Relaxed structures from a DFT study of S at the Σ19 (331)[1-10] symmetric tilt grain boundary in fcc Cu

They can include metastable forms and reference structures, such as a clean host or a free molecule. Learned potentials proposed many of the starting structures, and made any amorphous part.

A periodic cell (Cu223S), relaxed in r2SCAN with the first 40 atoms held:
224
Lattice="10.1135 0 0 5.0567 11.0209 0 0 0 23.4153" pbc="T T T"
Cu 6.321 10.588 0.041
Cu 8.849 10.588 0.041
Cu 11.377 10.588 0.041
Cu 13.906 10.588 0.041
Cu 3.793 7.366 0.924
Cu 6.321 7.366 0.924
Cu 8.849 7.366 0.924
Cu 11.377 7.366 0.924
Cu 2.528 1.456 1.102
Cu 5.057 1.456 1.102
Cu 7.585 1.456 1.102
Cu 10.113 1.456 1.102
Cu 3.793 3.481 1.735
Cu 6.321 3.481 1.735
Cu 8.849 3.481 1.735
Cu 11.377 3.481 1.735
Cu 5.057 9.271 1.764
Cu 7.585 9.271 1.764
Cu 10.113 9.271 1.764
Cu 12.641 9.271 1.764
Cu 2.528 3.761 21.651
Cu 5.057 3.761 21.651
Cu 7.585 3.761 21.651
Cu 10.113 3.761 21.651
Cu 6.321 8.992 21.681
Cu 8.849 8.992 21.681
Cu 11.377 8.992 21.681
Cu 13.906 8.992 21.681
Cu 5.057 6.966 22.313
Cu 7.585 6.966 22.313
Cu 10.113 6.966 22.313
Cu 12.641 6.966 22.313
Cu 1.264 1.856 22.492
Cu 3.793 1.856 22.492
Cu 6.321 1.856 22.492
Cu 8.849 1.856 22.492
Cu 3.793 5.078 23.374
Cu 6.321 5.078 23.374
Cu 8.849 5.078 23.374
Cu 11.377 5.078 23.374
Cu 5.056 5.627 2.308
Cu 7.585 5.628 2.31
Cu 10.112 5.627 2.309
Cu 12.64 5.627 2.311
Cu 1.262 0.124 2.714
Cu 3.791 0.127 2.715
Cu 6.32 0.127 2.715
Cu 8.849 0.124 2.714
Cu 3.788 7.691 3.337
Cu 6.322 7.691 3.337
Cu 8.848 7.692 3.339
Cu 11.375 7.691 3.34
Cu 2.526 2.151 3.479
Cu 5.055 2.152 3.483
Cu 7.584 2.152 3.479
Cu 10.111 2.152 3.482
Cu 3.791 4.24 4.114
Cu 6.319 4.241 4.112
Cu 8.848 4.241 4.117
Cu 11.376 4.24 4.117
Cu 5.055 9.677 4.283
Cu 7.584 9.682 4.279
Cu 10.112 9.685 4.281
Cu 12.639 9.683 4.28
Cu 7.586 6.248 4.921
Cu 10.112 6.249 4.922
Cu 12.638 6.248 4.923
Cu 5.055 6.253 4.912
Cu 1.261 0.678 5.134
Cu 3.789 0.682 5.14
Cu 6.32 0.682 5.14
Cu 8.848 0.678 5.136
Cu 2.527 2.743 5.844
Cu 7.582 2.744 5.843
Cu 10.11 2.742 5.846
Cu 5.054 2.742 5.852
Cu 3.786 8.245 5.856
Cu 6.323 8.244 5.854
Cu 8.85 8.247 5.852
Cu 11.374 8.249 5.853
Cu 3.794 4.806 6.555
Cu 6.315 4.807 6.553
Cu 8.847 4.804 6.572
Cu 11.376 4.804 6.573
Cu 5.054 10.248 6.778
Cu 7.582 10.253 6.775
Cu 10.111 10.252 6.777
Cu 12.639 10.254 6.776
Cu 5.054 6.817 7.422
Cu 7.592 6.812 7.43
Cu 10.112 6.82 7.434
Cu 12.631 6.812 7.431
Cu 1.265 1.237 7.57
Cu 3.792 1.24 7.582
Cu 6.314 1.241 7.582
Cu 8.842 1.239 7.574
Cu 2.543 3.335 8.207
Cu 5.054 3.338 8.218
Cu 7.564 3.335 8.206
Cu 10.111 3.322 8.19
Cu 6.319 8.813 8.364
Cu 8.843 8.828 8.361
Cu 11.381 8.828 8.362
Cu 13.904 8.814 8.364
Cu 3.787 5.36 8.991
Cu 6.32 5.361 8.989
Cu 8.859 5.353 9.022
Cu 11.362 5.354 9.023
Cu 5.053 10.862 9.392
Cu 7.58 10.871 9.391
Cu 10.111 10.872 9.391
Cu 12.642 10.875 9.394
Cu 1.29 1.958 9.94
Cu 8.819 1.966 9.949
Cu 5.051 7.246 9.928
Cu 7.585 7.245 9.926
Cu 12.633 7.246 9.927
Cu 10.108 7.286 9.926
Cu 3.799 1.994 9.953
Cu 6.31 1.997 9.955
S 10.127 3.83 10.633
Cu 2.569 4.024 10.614
Cu 5.051 4.025 10.614
Cu 7.534 4.029 10.611
Cu 6.315 9.131 10.792
Cu 13.899 9.133 10.792
Cu 8.836 9.155 10.789
Cu 11.378 9.155 10.789
Cu 3.787 5.939 11.66
Cu 6.309 5.94 11.66
Cu 8.824 5.999 11.676
Cu 11.384 6 11.678
Cu 1.268 0.397 11.765
Cu 3.795 0.425 11.752
Cu 6.327 0.424 11.753
Cu 8.854 0.397 11.768
Cu 8.85 3.7 12.638
Cu 3.802 3.677 12.662
Cu 6.318 3.676 12.658
Cu 11.385 3.703 12.651
Cu 5.057 9.546 12.816
Cu 7.589 9.549 12.818
Cu 12.638 9.547 12.819
Cu 10.113 9.565 12.813
Cu 3.795 7.531 13.449
Cu 6.323 7.532 13.448
Cu 2.526 1.761 13.461
Cu 5.06 1.753 13.472
Cu 7.595 1.761 13.458
Cu 10.117 1.758 13.484
Cu 8.859 7.54 13.469
Cu 11.372 7.54 13.471
Cu 2.529 5.401 14.04
Cu 5.059 5.399 14.047
Cu 7.588 5.4 14.035
Cu 10.113 5.409 14.049
Cu 6.322 10.894 14.42
Cu 8.848 10.896 14.422
Cu 11.384 10.897 14.421
Cu 13.909 10.893 14.419
Cu 8.852 3.328 15.039
Cu 11.379 3.325 15.046
Cu 3.796 3.318 15.062
Cu 6.321 3.319 15.058
Cu 5.06 8.868 15.196
Cu 7.587 8.868 15.198
Cu 10.116 8.877 15.204
Cu 12.647 8.868 15.199
Cu 3.793 6.78 15.835
Cu 6.325 6.78 15.834
Cu 8.85 6.786 15.846
Cu 11.38 6.786 15.848
Cu 2.528 1.328 15.99
Cu 5.058 1.322 15.991
Cu 7.589 1.328 15.988
Cu 10.115 1.326 15.996
Cu 2.531 4.763 16.635
Cu 5.059 4.764 16.635
Cu 7.587 4.763 16.632
Cu 10.116 4.765 16.633
Cu 6.322 10.332 16.854
Cu 8.849 10.335 16.859
Cu 11.38 10.335 16.858
Cu 13.907 10.332 16.853
Cu 1.266 2.759 17.558
Cu 3.794 2.752 17.565
Cu 6.323 2.753 17.563
Cu 8.85 2.759 17.556
Cu 5.057 8.27 17.564
Cu 7.585 8.274 17.57
Cu 10.114 8.274 17.573
Cu 12.642 8.274 17.571
Cu 3.794 6.207 18.274
Cu 6.322 6.208 18.274
Cu 8.851 6.206 18.276
Cu 11.378 6.206 18.277
Cu 2.528 0.752 18.499
Cu 5.057 0.753 18.499
Cu 7.587 0.752 18.498
Cu 10.114 0.752 18.498
Cu 2.53 4.184 19.134
Cu 5.058 4.186 19.132
Cu 7.586 4.185 19.133
Cu 10.114 4.184 19.133
Cu 6.319 9.761 19.301
Cu 8.849 9.761 19.304
Cu 11.377 9.761 19.304
Cu 13.907 9.76 19.301
Cu 5.056 7.67 19.934
Cu 7.584 7.669 19.935
Cu 10.113 7.67 19.936
Cu 12.641 7.669 19.935
Cu 1.264 2.191 20.074
Cu 3.794 2.191 20.078
Cu 6.322 2.191 20.078
Cu 8.851 2.192 20.074
Cu 3.792 5.641 20.699
Cu 6.32 5.641 20.699
Cu 8.848 5.641 20.7
Cu 11.377 5.641 20.7
Cu 2.527 0.121 21.103
Cu 5.056 0.12 21.105
Cu 7.586 0.121 21.104
Cu 10.113 0.121 21.106

A periodic cell (Cu223S), relaxed in r2SCAN with the first 40 atoms held:
224
Lattice="10.1135 0 0 5.0567 11.0209 0 0 0 23.4153" pbc="T T T"
Cu 6.321 10.588 0.041
Cu 8.849 10.588 0.041
Cu 11.377 10.588 0.041
Cu 13.906 10.588 0.041
Cu 3.793 7.366 0.924
Cu 6.321 7.366 0.924
Cu 8.849 7.366 0.924
Cu 11.377 7.366 0.924
Cu 2.528 1.456 1.102
Cu 5.057 1.456 1.102
Cu 7.585 1.456 1.102
Cu 10.113 1.456 1.102
Cu 3.793 3.481 1.735
Cu 6.321 3.481 1.735
Cu 8.849 3.481 1.735
Cu 11.377 3.481 1.735
Cu 5.057 9.271 1.764
Cu 7.585 9.271 1.764
Cu 10.113 9.271 1.764
Cu 12.641 9.271 1.764
Cu 2.528 3.761 21.651
Cu 5.057 3.761 21.651
Cu 7.585 3.761 21.651
Cu 10.113 3.761 21.651
Cu 6.321 8.992 21.681
Cu 8.849 8.992 21.681
Cu 11.377 8.992 21.681
Cu 13.906 8.992 21.681
Cu 5.057 6.966 22.313
Cu 7.585 6.966 22.313
Cu 10.113 6.966 22.313
Cu 12.641 6.966 22.313
Cu 1.264 1.856 22.492
Cu 3.793 1.856 22.492
Cu 6.321 1.856 22.492
Cu 8.849 1.856 22.492
Cu 3.793 5.078 23.374
Cu 6.321 5.078 23.374
Cu 8.849 5.078 23.374
Cu 11.377 5.078 23.374
Cu 5.056 5.629 2.313
Cu 7.584 5.63 2.307
Cu 10.113 5.63 2.308
Cu 12.642 5.629 2.309
Cu 1.264 0.13 2.713
Cu 3.791 0.131 2.714
Cu 6.32 0.13 2.714
Cu 8.847 0.129 2.714
Cu 3.791 7.699 3.339
Cu 6.317 7.699 3.337
Cu 8.847 7.7 3.338
Cu 11.376 7.698 3.339
Cu 2.527 2.156 3.481
Cu 5.056 2.158 3.481
Cu 7.584 2.157 3.481
Cu 10.112 2.156 3.481
Cu 3.791 4.244 4.115
Cu 6.319 4.246 4.114
Cu 8.847 4.245 4.115
Cu 11.375 4.245 4.115
Cu 5.054 9.697 4.278
Cu 7.583 9.693 4.279
Cu 10.111 9.695 4.278
Cu 12.639 9.693 4.28
Cu 5.055 6.257 4.921
Cu 7.581 6.256 4.912
Cu 10.111 6.253 4.91
Cu 12.643 6.255 4.915
Cu 1.261 0.694 5.139
Cu 3.79 0.695 5.137
Cu 6.32 0.696 5.138
Cu 8.849 0.696 5.139
Cu 2.525 2.76 5.85
Cu 5.054 2.751 5.849
Cu 7.583 2.759 5.85
Cu 3.795 8.262 5.848
Cu 6.315 8.262 5.847
Cu 8.846 8.262 5.848
Cu 11.377 8.262 5.849
Cu 10.111 2.758 5.851
Cu 3.794 4.811 6.561
Cu 6.314 4.811 6.559
Cu 8.846 4.818 6.566
Cu 11.376 4.818 6.567
Cu 5.054 10.266 6.782
Cu 7.574 10.278 6.769
Cu 10.112 10.28 6.774
Cu 12.649 10.279 6.769
Cu 5.054 6.828 7.423
Cu 7.575 6.828 7.413
Cu 10.112 6.835 7.397
Cu 12.647 6.829 7.416
Cu 1.259 1.264 7.578
Cu 3.784 1.272 7.581
Cu 6.324 1.272 7.582
Cu 8.849 1.266 7.577
Cu 5.054 3.348 8.223
Cu 2.519 3.356 8.225
Cu 7.588 3.356 8.225
Cu 10.11 3.351 8.227
Cu 8.828 8.851 8.321
Cu 11.397 8.853 8.323
Cu 6.32 8.823 8.361
Cu 13.906 8.824 8.362
Cu 3.788 5.369 8.995
Cu 6.319 5.37 8.994
Cu 8.855 5.381 8.997
Cu 11.366 5.382 8.997
Cu 5.053 10.898 9.376
Cu 7.588 10.886 9.38
Cu 10.11 10.91 9.366
Cu 12.635 10.889 9.378
Cu 7.542 7.254 9.946
Cu 12.677 7.254 9.946
Cu 1.269 1.995 9.957
Cu 3.786 2.015 9.969
Cu 6.316 2.015 9.97
Cu 8.834 1.996 9.957
Cu 5.053 7.257 9.956
S 10.109 7.182 10.203
Cu 2.518 4.034 10.605
Cu 5.053 4.029 10.604
Cu 7.587 4.034 10.607
Cu 10.11 3.972 10.62
Cu 6.316 9.179 10.772
Cu 8.849 9.163 10.755
Cu 11.37 9.168 10.753
Cu 13.902 9.179 10.773
Cu 3.799 0.403 11.738
Cu 6.324 0.404 11.742
Cu 3.794 5.914 11.668
Cu 6.309 5.914 11.67
Cu 8.826 5.891 11.735
Cu 11.39 5.891 11.735
Cu 1.266 0.425 11.758
Cu 8.858 0.425 11.758
Cu 3.795 3.634 12.633
Cu 6.322 3.633 12.633
Cu 8.848 3.623 12.647
Cu 11.382 3.624 12.647
Cu 5.057 9.541 12.806
Cu 7.591 9.537 12.804
Cu 10.114 9.55 12.82
Cu 12.637 9.537 12.806
Cu 3.79 7.516 13.443
Cu 6.324 7.517 13.442
Cu 2.537 1.725 13.474
Cu 5.059 1.724 13.466
Cu 7.583 1.725 13.475
Cu 10.117 1.729 13.489
Cu 8.847 7.526 13.501
Cu 11.382 7.525 13.504
Cu 2.528 5.37 14.032
Cu 5.058 5.369 14.026
Cu 7.587 5.369 14.031
Cu 10.114 5.371 14.046
Cu 6.324 10.868 14.423
Cu 8.848 10.871 14.429
Cu 11.382 10.871 14.429
Cu 13.907 10.869 14.424
Cu 3.793 3.303 15.048
Cu 6.323 3.302 15.049
Cu 8.85 3.296 15.059
Cu 11.381 3.297 15.058
Cu 5.059 8.847 15.189
Cu 7.58 8.854 15.202
Cu 10.116 8.858 15.211
Cu 12.651 8.854 15.204
Cu 3.794 6.759 15.828
Cu 6.323 6.759 15.827
Cu 8.851 6.761 15.853
Cu 11.379 6.761 15.854
Cu 2.528 1.308 15.996
Cu 5.058 1.31 15.989
Cu 7.588 1.308 15.996
Cu 10.115 1.305 15.998
Cu 2.531 4.746 16.63
Cu 5.058 4.746 16.631
Cu 7.587 4.746 16.63
Cu 10.115 4.743 16.633
Cu 6.319 10.316 16.859
Cu 8.849 10.319 16.863
Cu 11.38 10.319 16.863
Cu 13.91 10.316 16.86
Cu 1.265 2.742 17.567
Cu 3.792 2.743 17.562
Cu 6.322 2.742 17.562
Cu 8.85 2.741 17.567
Cu 5.058 8.253 17.562
Cu 7.587 8.256 17.568
Cu 10.115 8.259 17.575
Cu 12.643 8.256 17.568
Cu 3.794 6.194 18.271
Cu 6.321 6.193 18.271
Cu 8.85 6.192 18.28
Cu 11.378 6.193 18.28
Cu 2.527 0.742 18.502
Cu 5.056 0.744 18.499
Cu 7.586 0.742 18.501
Cu 10.113 0.742 18.504
Cu 2.529 4.178 19.132
Cu 5.057 4.176 19.134
Cu 7.585 4.177 19.133
Cu 10.114 4.177 19.135
Cu 6.321 9.749 19.302
Cu 8.848 9.752 19.305
Cu 11.377 9.752 19.305
Cu 13.906 9.75 19.301
Cu 5.055 7.662 19.933
Cu 7.584 7.662 19.934
Cu 10.111 7.662 19.938
Cu 12.64 7.663 19.934
Cu 1.264 2.187 20.079
Cu 3.791 2.186 20.078
Cu 6.321 2.186 20.077
Cu 8.849 2.187 20.079
Cu 3.792 5.638 20.7
Cu 6.32 5.638 20.699
Cu 8.849 5.637 20.703
Cu 11.377 5.637 20.703
Cu 2.527 0.119 21.106
Cu 5.056 0.119 21.104
Cu 7.585 0.119 21.103
Cu 10.113 0.118 21.104

A periodic cell (Cu223S), relaxed in r2SCAN with the first 40 atoms held:
224
Lattice="10.1135 0 0 5.0567 11.0209 0 0 0 23.4153" pbc="T T T"
Cu 6.321 10.588 0.041
Cu 8.849 10.588 0.041
Cu 11.377 10.588 0.041
Cu 13.906 10.588 0.041
Cu 3.793 7.366 0.924
Cu 6.321 7.366 0.924
Cu 8.849 7.366 0.924
Cu 11.377 7.366 0.924
Cu 2.528 1.456 1.102
Cu 5.057 1.456 1.102
Cu 7.585 1.456 1.102
Cu 10.113 1.456 1.102
Cu 3.793 3.481 1.735
Cu 6.321 3.481 1.735
Cu 8.849 3.481 1.735
Cu 11.377 3.481 1.735
Cu 5.057 9.271 1.764
Cu 7.585 9.271 1.764
Cu 10.113 9.271 1.764
Cu 12.641 9.271 1.764
Cu 2.528 3.761 21.651
Cu 5.057 3.761 21.651
Cu 7.585 3.761 21.651
Cu 10.113 3.761 21.651
Cu 6.321 8.992 21.681
Cu 8.849 8.992 21.681
Cu 11.377 8.992 21.681
Cu 13.906 8.992 21.681
Cu 5.057 6.966 22.313
Cu 7.585 6.966 22.313
Cu 10.113 6.966 22.313
Cu 12.641 6.966 22.313
Cu 1.264 1.856 22.492
Cu 3.793 1.856 22.492
Cu 6.321 1.856 22.492
Cu 8.849 1.856 22.492
Cu 3.793 5.078 23.374
Cu 6.321 5.078 23.374
Cu 8.849 5.078 23.374
Cu 11.377 5.078 23.374
Cu 5.055 5.629 2.312
Cu 7.583 5.63 2.311
Cu 10.112 5.63 2.309
Cu 12.64 5.629 2.309
Cu 1.263 0.126 2.717
Cu 3.791 0.129 2.714
Cu 6.32 0.13 2.716
Cu 8.848 0.129 2.715
Cu 3.79 7.699 3.337
Cu 6.317 7.704 3.336
Cu 8.846 7.698 3.335
Cu 11.375 7.702 3.335
Cu 2.526 2.148 3.485
Cu 10.113 2.148 3.486
Cu 5.055 2.15 3.486
Cu 7.584 2.151 3.486
Cu 3.792 4.237 4.107
Cu 6.319 4.238 4.118
Cu 8.845 4.239 4.105
Cu 11.375 4.239 4.113
Cu 5.052 9.692 4.282
Cu 7.585 9.692 4.281
Cu 10.11 9.694 4.277
Cu 12.64 9.694 4.278
Cu 5.058 6.258 4.911
Cu 7.579 6.258 4.91
Cu 10.111 6.255 4.91
Cu 12.641 6.254 4.911
Cu 3.79 0.683 5.149
Cu 6.319 0.678 5.149
Cu 1.263 0.679 5.152
Cu 8.848 0.683 5.151
Cu 6.319 8.267 5.847
Cu 8.847 8.265 5.846
Cu 11.376 8.271 5.847
Cu 13.905 8.266 5.848
Cu 2.527 2.738 5.856
Cu 5.058 2.733 5.857
Cu 7.576 2.733 5.857
Cu 10.109 2.738 5.856
Cu 3.811 4.797 6.532
Cu 8.824 4.796 6.53
Cu 11.375 4.794 6.531
Cu 6.317 4.804 6.556
Cu 5.055 10.259 6.794
Cu 7.583 10.258 6.795
Cu 10.108 10.262 6.792
Cu 12.643 10.262 6.791
Cu 5.061 6.838 7.41
Cu 7.577 6.837 7.409
Cu 10.093 6.847 7.39
Cu 12.66 6.848 7.392
Cu 1.26 1.24 7.612
Cu 3.789 1.238 7.61
Cu 6.318 1.239 7.608
Cu 8.844 1.237 7.611
Cu 2.54 3.309 8.22
Cu 5.056 3.327 8.226
Cu 7.578 3.327 8.226
Cu 10.092 3.306 8.219
Cu 6.32 8.828 8.376
Cu 8.853 8.817 8.379
Cu 13.902 8.82 8.379
Cu 11.377 8.854 8.381
S 11.373 5.428 8.907
Cu 3.839 5.363 8.959
Cu 6.318 5.366 8.975
Cu 8.797 5.364 8.957
Cu 5.051 10.879 9.422
Cu 7.584 10.879 9.421
Cu 10.108 10.892 9.425
Cu 12.642 10.892 9.426
Cu 5.055 7.241 9.937
Cu 7.579 7.242 9.937
Cu 1.259 2.012 10.011
Cu 3.776 2.031 9.997
Cu 6.316 2.018 9.995
Cu 8.856 2.032 10
Cu 10.107 7.215 9.956
Cu 12.641 7.215 9.955
Cu 2.52 4.097 10.59
Cu 5.053 4.054 10.603
Cu 7.581 4.055 10.602
Cu 10.116 4.099 10.587
Cu 6.314 9.135 10.798
Cu 8.854 9.117 10.8
Cu 11.372 9.125 10.802
Cu 13.889 9.114 10.803
Cu 3.797 0.403 11.749
Cu 3.805 5.942 11.696
Cu 6.316 5.936 11.671
Cu 8.827 5.941 11.693
Cu 1.268 0.401 11.767
Cu 6.324 0.408 11.755
Cu 8.852 0.401 11.75
Cu 11.372 5.961 11.806
Cu 3.779 3.646 12.616
Cu 6.323 3.646 12.627
Cu 8.867 3.643 12.611
Cu 11.379 3.634 12.615
Cu 5.054 9.546 12.82
Cu 7.587 9.545 12.819
Cu 10.113 9.556 12.825
Cu 12.641 9.556 12.827
Cu 6.321 7.525 13.448
Cu 2.531 1.735 13.471
Cu 5.054 1.744 13.463
Cu 7.591 1.743 13.463
Cu 10.116 1.734 13.471
Cu 3.788 7.531 13.467
Cu 8.855 7.531 13.465
Cu 11.378 7.561 13.512
Cu 2.53 5.377 14.043
Cu 5.059 5.376 14.03
Cu 7.585 5.376 14.027
Cu 10.112 5.376 14.042
Cu 6.323 10.88 14.429
Cu 8.849 10.885 14.431
Cu 11.378 10.89 14.43
Cu 13.909 10.884 14.431
Cu 3.794 3.311 15.039
Cu 6.323 3.308 15.046
Cu 8.852 3.311 15.036
Cu 11.38 3.307 15.041
Cu 5.062 8.859 15.202
Cu 7.584 8.858 15.201
Cu 10.111 8.872 15.216
Cu 12.648 8.872 15.217
Cu 3.793 6.769 15.835
Cu 6.322 6.767 15.83
Cu 8.851 6.769 15.835
Cu 11.379 6.771 15.851
Cu 2.529 1.321 15.994
Cu 5.056 1.321 15.992
Cu 7.588 1.321 15.992
Cu 10.115 1.32 15.995
Cu 2.53 4.75 16.628
Cu 10.115 4.75 16.629
Cu 5.059 4.75 16.628
Cu 7.587 4.75 16.627
Cu 6.322 10.327 16.861
Cu 8.847 10.329 16.864
Cu 11.378 10.331 16.866
Cu 13.91 10.328 16.864
Cu 6.322 2.749 17.563
Cu 1.265 2.75 17.563
Cu 3.794 2.751 17.56
Cu 8.851 2.75 17.561
Cu 5.058 8.263 17.567
Cu 7.586 8.263 17.567
Cu 10.113 8.264 17.575
Cu 12.642 8.265 17.575
Cu 3.792 6.198 18.271
Cu 6.321 6.198 18.27
Cu 8.849 6.197 18.272
Cu 11.377 6.197 18.277
Cu 5.056 0.75 18.5
Cu 7.585 0.749 18.501
Cu 10.114 0.75 18.503
Cu 2.527 0.75 18.502
Cu 2.529 4.181 19.133
Cu 5.058 4.181 19.133
Cu 7.585 4.181 19.133
Cu 10.113 4.181 19.133
Cu 6.321 9.756 19.304
Cu 8.849 9.757 19.305
Cu 11.377 9.757 19.306
Cu 13.906 9.757 19.304
Cu 5.055 7.665 19.933
Cu 7.584 7.665 19.933
Cu 10.112 7.665 19.936
Cu 12.641 7.665 19.936
Cu 1.263 2.191 20.078
Cu 3.792 2.191 20.077
Cu 6.32 2.188 20.078
Cu 8.849 2.19 20.078
Cu 3.792 5.639 20.699
Cu 6.321 5.64 20.698
Cu 8.849 5.639 20.7
Cu 11.377 5.638 20.701
Cu 2.528 0.121 21.105
Cu 5.057 0.12 21.104
Cu 7.585 0.12 21.105
Cu 10.114 0.12 21.106

A slab (Cu224S), relaxed in r2SCAN with the first 40 atoms held:
225
Lattice="10.1135 0 0 5.0567 11.0209 0 0 0 35.09" pbc="T T F"
Cu 2.552 3.727 16.193
Cu 5.08 3.727 16.193
Cu 7.609 3.727 16.193
Cu 10.136 3.727 16.193
Cu 6.344 9.017 16.222
Cu 8.873 9.017 16.222
Cu 11.401 9.017 16.222
Cu 13.929 9.017 16.222
Cu 5.08 7.002 16.866
Cu 7.609 7.002 16.866
Cu 10.136 7.002 16.866
Cu 12.665 7.002 16.866
Cu 1.288 1.802 16.977
Cu 3.816 1.802 16.977
Cu 6.344 1.802 16.977
Cu 8.873 1.802 16.977
Cu 3.816 5.092 17.889
Cu 6.344 5.092 17.889
Cu 8.873 5.092 17.889
Cu 11.401 5.092 17.889
Cu 6.344 10.6 18.014
Cu 8.873 10.6 18.014
Cu 11.401 10.6 18.014
Cu 13.929 10.6 18.014
Cu 3.816 7.354 18.901
Cu 6.344 7.354 18.901
Cu 8.873 7.354 18.901
Cu 11.401 7.354 18.901
Cu 2.552 1.525 19.023
Cu 5.08 1.525 19.023
Cu 7.609 1.525 19.023
Cu 10.136 1.525 19.023
Cu 3.816 3.534 19.698
Cu 6.344 3.534 19.698
Cu 8.873 3.534 19.698
Cu 11.401 3.534 19.698
Cu 5.08 9.261 19.727
Cu 7.609 9.261 19.727
Cu 10.136 9.261 19.727
Cu 12.665 9.261 19.727
S 8.884 7.812 5.756
Cu 7.587 6.013 6.418
Cu 10.177 6.014 6.419
Cu 1.292 0.412 6.461
Cu 3.826 0.436 6.465
Cu 6.358 0.413 6.461
Cu 8.882 0.418 6.46
Cu 5.075 5.941 6.482
Cu 12.689 5.942 6.482
Cu 7.604 9.374 7.076
Cu 10.16 9.375 7.075
Cu 3.825 3.907 7.157
Cu 6.372 3.953 7.151
Cu 8.882 3.953 7.165
Cu 11.392 3.953 7.152
Cu 5.08 9.428 7.182
Cu 12.683 9.429 7.181
Cu 2.552 1.924 7.936
Cu 5.095 1.924 7.936
Cu 7.618 1.931 7.934
Cu 10.144 1.931 7.933
Cu 3.824 7.445 7.976
Cu 6.313 7.432 8.023
Cu 11.448 7.434 8.023
Cu 8.88 7.426 8.092
Cu 2.562 5.361 8.826
Cu 5.083 5.361 8.826
Cu 7.609 5.361 8.817
Cu 10.15 5.361 8.818
Cu 6.373 10.859 8.803
Cu 8.879 10.86 8.808
Cu 11.385 10.859 8.802
Cu 13.936 10.9 8.83
Cu 3.822 3.309 9.607
Cu 6.346 3.303 9.613
Cu 8.879 3.309 9.616
Cu 11.411 3.303 9.614
Cu 5.083 8.868 9.654
Cu 7.607 8.869 9.659
Cu 10.15 8.87 9.658
Cu 12.675 8.869 9.653
Cu 2.564 1.288 10.442
Cu 5.081 1.288 10.441
Cu 7.604 1.288 10.438
Cu 10.154 1.288 10.439
Cu 3.821 6.825 10.448
Cu 6.354 6.823 10.456
Cu 8.879 6.819 10.459
Cu 11.404 6.824 10.456
Cu 2.555 4.756 11.239
Cu 5.088 4.756 11.238
Cu 7.612 4.75 11.24
Cu 10.144 4.75 11.241
Cu 6.35 10.319 11.308
Cu 8.879 10.315 11.31
Cu 11.406 10.318 11.308
Cu 13.935 10.317 11.302
Cu 1.294 2.716 12.085
Cu 3.821 2.719 12.078
Cu 6.348 2.715 12.084
Cu 8.877 2.709 12.074
Cu 5.087 8.296 12.1
Cu 7.613 8.297 12.11
Cu 10.142 8.297 12.11
Cu 12.668 8.296 12.1
Cu 3.819 6.218 12.858
Cu 6.35 6.218 12.86
Cu 8.877 6.216 12.858
Cu 11.403 6.218 12.86
Cu 2.556 0.719 12.97
Cu 5.084 0.719 12.97
Cu 7.615 0.718 12.971
Cu 10.139 0.717 12.971
Cu 2.556 4.17 13.684
Cu 5.084 4.17 13.685
Cu 7.615 4.165 13.684
Cu 10.139 4.165 13.684
Cu 6.348 9.754 13.811
Cu 8.877 9.755 13.811
Cu 11.406 9.755 13.81
Cu 13.934 9.752 13.807
Cu 5.085 7.679 14.486
Cu 7.613 7.679 14.49
Cu 10.141 7.679 14.491
Cu 12.67 7.679 14.487
Cu 1.293 2.159 14.576
Cu 3.821 2.161 14.573
Cu 6.35 2.159 14.575
Cu 8.878 2.16 14.576
Cu 3.819 5.634 15.273
Cu 6.348 5.633 15.268
Cu 8.876 5.634 15.27
Cu 11.403 5.634 15.27
Cu 2.554 0.104 15.592
Cu 5.082 0.104 15.592
Cu 7.61 0.103 15.591
Cu 10.138 0.103 15.591
Cu 5.08 5.649 20.299
Cu 7.608 5.648 20.298
Cu 10.137 5.649 20.298
Cu 12.665 5.649 20.298
Cu 1.288 0.157 20.623
Cu 3.817 0.157 20.624
Cu 6.345 0.157 20.624
Cu 8.873 0.157 20.624
Cu 3.814 7.695 21.319
Cu 6.342 7.695 21.319
Cu 8.87 7.695 21.319
Cu 11.399 7.695 21.319
Cu 2.551 2.191 21.416
Cu 5.079 2.192 21.416
Cu 7.607 2.192 21.415
Cu 10.136 2.192 21.415
Cu 3.814 4.269 22.094
Cu 6.342 4.269 22.095
Cu 8.87 4.269 22.095
Cu 11.399 4.269 22.095
Cu 5.078 9.71 22.215
Cu 7.606 9.709 22.215
Cu 10.135 9.709 22.215
Cu 12.663 9.71 22.215
Cu 5.078 6.257 22.92
Cu 7.606 6.257 22.92
Cu 10.135 6.257 22.92
Cu 12.663 6.257 22.919
Cu 1.286 0.733 23.041
Cu 3.814 0.733 23.041
Cu 6.342 0.733 23.041
Cu 8.871 0.733 23.041
Cu 2.551 2.803 23.803
Cu 5.079 2.803 23.803
Cu 7.608 2.803 23.803
Cu 10.136 2.803 23.803
Cu 3.815 8.259 23.815
Cu 6.343 8.259 23.814
Cu 8.872 8.259 23.815
Cu 11.4 8.259 23.814
Cu 3.814 4.83 24.587
Cu 6.343 4.83 24.587
Cu 8.871 4.83 24.587
Cu 11.399 4.83 24.587
Cu 5.078 10.301 24.664
Cu 7.607 10.301 24.665
Cu 10.135 10.301 24.664
Cu 12.664 10.301 24.664
Cu 5.08 6.823 25.436
Cu 7.608 6.823 25.436
Cu 10.136 6.823 25.436
Cu 12.664 6.823 25.435
Cu 1.287 1.327 25.457
Cu 3.815 1.327 25.457
Cu 6.344 1.327 25.457
Cu 8.872 1.327 25.457
Cu 2.55 3.382 26.228
Cu 5.079 3.382 26.228
Cu 7.607 3.382 26.228
Cu 10.135 3.382 26.228
Cu 6.343 8.855 26.263
Cu 8.872 8.855 26.263
Cu 11.4 8.855 26.262
Cu 13.928 8.854 26.263
Cu 3.815 5.425 27.103
Cu 6.343 5.425 27.103
Cu 8.872 5.426 27.104
Cu 11.4 5.425 27.103
Cu 5.08 10.936 27.141
Cu 7.608 10.936 27.141
Cu 10.137 10.936 27.14
Cu 12.665 10.936 27.14
Cu 1.287 1.922 27.895
Cu 3.815 1.922 27.894
Cu 6.344 1.922 27.894
Cu 8.872 1.922 27.895
Cu 5.08 7.401 27.911
Cu 7.608 7.401 27.911
Cu 10.136 7.401 27.911
Cu 12.665 7.401 27.911
Cu 2.551 3.931 28.594
Cu 5.08 3.931 28.594
Cu 7.608 3.931 28.594
Cu 10.137 3.931 28.594
Cu 6.345 9.417 28.614
Cu 8.874 9.416 28.614
Cu 11.402 9.416 28.613
Cu 13.931 9.416 28.613
